Relaxed structures: F-43m ZnSe(110) on P4mm PbTiO3(100)

2 cells of ZnSe(110) on 3 of PbTiO3(100), with [1-10] along [001]; the film is strained by +3.5% and +3.5% in the plane and −2.1% along its normal. The learned potential PET-MAD placed the film on the substrate, for up to three pairs of terminations. DFT then relaxed up to 6 Å on each side of the interface, with the rest of the substrate held and the rest of the film rigid, and the same atoms of each slab alone.

The interface (45 O, 15 Pb, 20 Se, 15 Ti and 20 Zn atoms), relaxed in r2SCAN+rVV10:
115
Lattice="0 4.1329 0 -11.686 0 0 0 0 51.2" pbc="T T F"
O -9.741 2.581 6.829
O -5.845 2.581 6.829
O -1.95 2.581 6.829
Pb -11.676 3.959 6.841
Pb -7.781 3.959 6.841
Pb -3.886 3.959 6.841
O -9.745 0.439 8.69
O -5.849 0.439 8.69
O -1.954 0.439 8.69
Ti -9.734 2.214 8.677
Ti -5.839 2.214 8.677
Ti -1.944 2.214 8.677
O -7.793 2.579 8.709
O -3.898 2.579 8.709
O -0.002 2.579 8.709
O -9.742 2.558 10.681
O -5.847 2.558 10.681
O -1.951 2.558 10.681
Pb -11.678 4.118 10.705
Pb -7.783 4.118 10.705
Pb -3.887 4.118 10.705
O -9.738 0.443 12.615
O -5.843 0.443 12.615
O -1.948 0.443 12.615
Ti -9.738 2.231 12.615
Ti -5.843 2.231 12.615
Ti -1.948 2.231 12.615
O -7.791 2.542 12.615
O -3.895 2.542 12.615
O 0 2.542 12.615
Pb -7.791 0.016 14.562
Pb -3.895 0.016 14.562
Pb 0 0.016 14.562
O -9.738 2.542 14.562
O -5.843 2.542 14.562
O -1.948 2.542 14.562
O -9.738 0.443 16.51
O -5.843 0.443 16.51
O -1.948 0.443 16.51
Ti -9.738 2.231 16.51
Ti -5.843 2.231 16.51
Ti -1.948 2.231 16.51
O -7.791 2.542 16.51
O -3.895 2.542 16.51
O 0 2.542 16.51
Pb -7.791 0.016 18.458
Pb -3.895 0.016 18.458
Pb 0 0.016 18.458
O -9.738 2.542 18.458
O -5.843 2.542 18.458
O -1.948 2.542 18.458
O -9.755 0.446 20.378
O -5.845 0.465 20.409
O -1.922 0.459 20.424
Ti -9.722 2.215 20.371
Ti -5.815 2.238 20.403
Ti -1.968 2.234 20.387
O -7.797 2.543 20.415
O -3.885 2.539 20.375
O -0.01 2.565 20.392
Pb -0.058 0.016 22.323
O -9.84 2.436 22.345
Pb -7.67 0.095 22.401
O -5.804 2.566 22.351
O -1.941 2.56 22.365
Pb -3.866 0.071 22.57
O -7.855 2.531 24.02
O -5.877 0.486 24.236
Ti -9.701 2.253 24.154
O -1.937 0.475 24.254
Ti -1.829 2.228 24.253
Ti -5.799 2.251 24.256
O -11.636 2.508 24.278
O -3.93 2.513 24.362
O -9.57 0.492 24.728
Zn -8.511 0.408 26.437
Se -7.155 2.48 26.707
Se -1.719 2.5 26.899
Zn -2.864 0.433 27.247
Se -10.21 0.403 28.442
Zn -11.589 2.468 28.607
Se -4.603 0.408 28.843
Zn -5.974 2.471 28.786
Zn -8.882 0.406 30.548
Se -1.484 2.472 30.576
Zn -2.909 0.406 30.664
Se -7.486 2.473 30.68
Se -10.319 0.405 32.564
Se -4.476 0.405 32.564
Zn -5.892 2.472 32.565
Zn -0.049 2.472 32.565
Zn -8.813 0.406 34.518
Zn -2.97 0.406 34.518
Se -7.397 2.472 34.518
Se -1.554 2.472 34.518
Se -10.319 0.405 36.471
Se -4.476 0.405 36.471
Zn -5.892 2.472 36.472
Zn -0.049 2.472 36.472
Zn -8.813 0.406 38.425
Zn -2.97 0.406 38.425
Se -7.397 2.472 38.425
Se -1.554 2.472 38.425
Se -10.305 0.411 40.387
Se -4.462 0.411 40.387
Zn -5.883 2.478 40.357
Zn -0.04 2.478 40.357
Se -7.399 2.481 42.328
Se -1.556 2.481 42.328
Zn -8.811 0.416 42.389
Zn -2.968 0.416 42.389
Zn -11.314 2.483 43.78
Zn -5.471 2.483 43.78
Se -10.224 0.416 44.376
Se -4.381 0.416 44.376

The strained slab of F-43m ZnSe(110) alone (20 Se and 20 Zn atoms), relaxed in r2SCAN+rVV10:
40
Lattice="0 4.1329 0 -11.686 0 0 0 0 32" pbc="T T F"
Se -7.31 2.473 7.12
Se -1.468 2.474 7.12
Zn -8.399 0.407 7.716
Zn -2.557 0.408 7.715
Zn -5.895 2.472 9.105
Zn -0.053 2.474 9.105
Se -10.328 0.406 9.168
Se -4.485 0.404 9.168
Zn -8.811 0.402 11.137
Zn -2.968 0.403 11.138
Se -7.389 2.468 11.108
Se -1.546 2.468 11.109
Se -10.326 0.396 13.069
Se -4.483 0.396 13.069
Zn -5.899 2.462 13.07
Zn -0.056 2.462 13.07
Zn -8.821 0.396 15.023
Zn -2.978 0.396 15.023
Se -7.404 2.462 15.022
Se -1.561 2.462 15.022
Se -10.326 0.396 16.976
Se -4.483 0.396 16.976
Zn -5.899 2.462 16.976
Zn -0.056 2.462 16.976
Zn -8.821 0.396 18.93
Zn -2.978 0.396 18.93
Se -7.404 2.462 18.929
Se -1.561 2.462 18.929
Se -10.312 0.401 20.891
Se -4.469 0.401 20.891
Zn -5.891 2.469 20.861
Zn -0.048 2.469 20.861
Se -7.406 2.472 22.833
Se -1.563 2.472 22.833
Zn -8.818 0.406 22.894
Zn -2.975 0.406 22.894
Zn -11.322 2.474 24.285
Zn -5.479 2.474 24.285
Se -10.231 0.407 24.881
Se -4.388 0.407 24.881

The interface (45 O, 15 Pb, 20 Se, 15 Ti and 20 Zn atoms), relaxed in r2SCAN+rVV10:
115
Lattice="0 4.1329 0 -11.686 0 0 0 0 51.2" pbc="T T F"
O -11.683 2.51 6.713
O -7.788 2.51 6.713
O -3.892 2.51 6.713
O -9.738 0.468 6.823
O -5.842 0.468 6.823
O -1.947 0.468 6.823
Ti -9.741 2.236 6.902
Ti -5.845 2.236 6.902
Ti -1.95 2.236 6.902
Pb -7.791 0.076 8.566
Pb -3.896 0.076 8.566
Pb 0 0.076 8.566
O -9.738 2.512 8.711
O -5.843 2.512 8.711
O -1.948 2.512 8.711
O -9.74 0.462 10.677
O -5.844 0.462 10.677
O -1.949 0.462 10.677
Ti -9.745 2.227 10.697
Ti -5.849 2.227 10.697
Ti -1.954 2.227 10.697
O -7.79 2.549 10.674
O -3.894 2.549 10.674
O 0.001 2.549 10.674
Pb -7.791 0.016 12.611
Pb -3.895 0.016 12.611
Pb 0 0.016 12.611
O -9.738 2.542 12.611
O -5.843 2.542 12.611
O -1.948 2.542 12.611
O -9.738 0.443 14.558
O -5.843 0.443 14.558
O -1.948 0.443 14.558
Ti -9.738 2.231 14.558
Ti -5.843 2.231 14.558
Ti -1.948 2.231 14.558
O -7.791 2.542 14.558
O -3.895 2.542 14.558
O 0 2.542 14.558
Pb -7.791 0.016 16.506
Pb -3.895 0.016 16.506
Pb 0 0.016 16.506
O -9.738 2.542 16.506
O -5.843 2.542 16.506
O -1.948 2.542 16.506
O -9.738 0.443 18.454
O -5.843 0.443 18.454
O -1.948 0.443 18.454
Ti -9.738 2.231 18.454
Ti -5.843 2.231 18.454
Ti -1.948 2.231 18.454
O -7.791 2.542 18.454
O -3.895 2.542 18.454
O 0 2.542 18.454
Pb -3.886 0.015 20.342
O -9.755 2.533 20.431
O -5.872 2.571 20.363
O -1.913 2.556 20.374
Pb -11.651 4.12 20.39
Pb -7.819 4.112 20.379
O -5.815 0.436 22.286
Ti -5.814 2.234 22.331
Ti -1.936 2.218 22.346
O -3.884 2.544 22.256
O -1.928 0.426 22.362
O -7.82 2.514 22.366
O -11.676 2.579 22.399
O -9.782 0.449 22.468
Ti -9.737 2.22 22.481
Pb -7.57 0.076 24.133
Pb -3.852 4.054 24.147
O -5.814 2.578 24.178
O -2.004 2.569 24.19
Pb -0.118 4.013 24.278
O -9.824 2.524 24.458
Zn -9.482 2.325 26.4
Se -2.398 0.303 26.942
Se -8.333 0.27 26.996
Zn -3.479 2.365 27.51
Se -11.136 2.346 28.583
Zn -0.787 0.28 28.83
Zn -6.828 0.295 28.883
Se -5.433 2.36 28.867
Se -2.407 0.284 30.735
Zn -9.75 2.354 30.652
Se -8.334 0.288 30.797
Zn -3.823 2.352 30.791
Zn -6.773 0.287 32.691
Zn -0.93 0.287 32.691
Se -11.199 2.353 32.691
Se -5.356 2.353 32.691
Se -8.278 0.287 34.644
Se -2.435 0.287 34.644
Zn -9.694 2.353 34.644
Zn -3.851 2.353 34.644
Zn -6.773 0.287 36.598
Zn -0.93 0.287 36.598
Se -11.199 2.353 36.597
Se -5.356 2.353 36.597
Se -8.278 0.287 38.551
Se -2.435 0.287 38.551
Zn -9.694 2.353 38.551
Zn -3.851 2.353 38.551
Zn -6.764 0.293 40.483
Zn -0.921 0.293 40.483
Se -11.185 2.359 40.513
Se -5.342 2.359 40.513
Se -8.28 0.296 42.454
Se -2.437 0.296 42.454
Zn -9.691 2.364 42.516
Zn -3.848 2.364 42.516
Zn -6.352 0.298 43.906
Zn -0.509 0.298 43.906
Se -11.104 2.364 44.502
Se -5.261 2.364 44.502
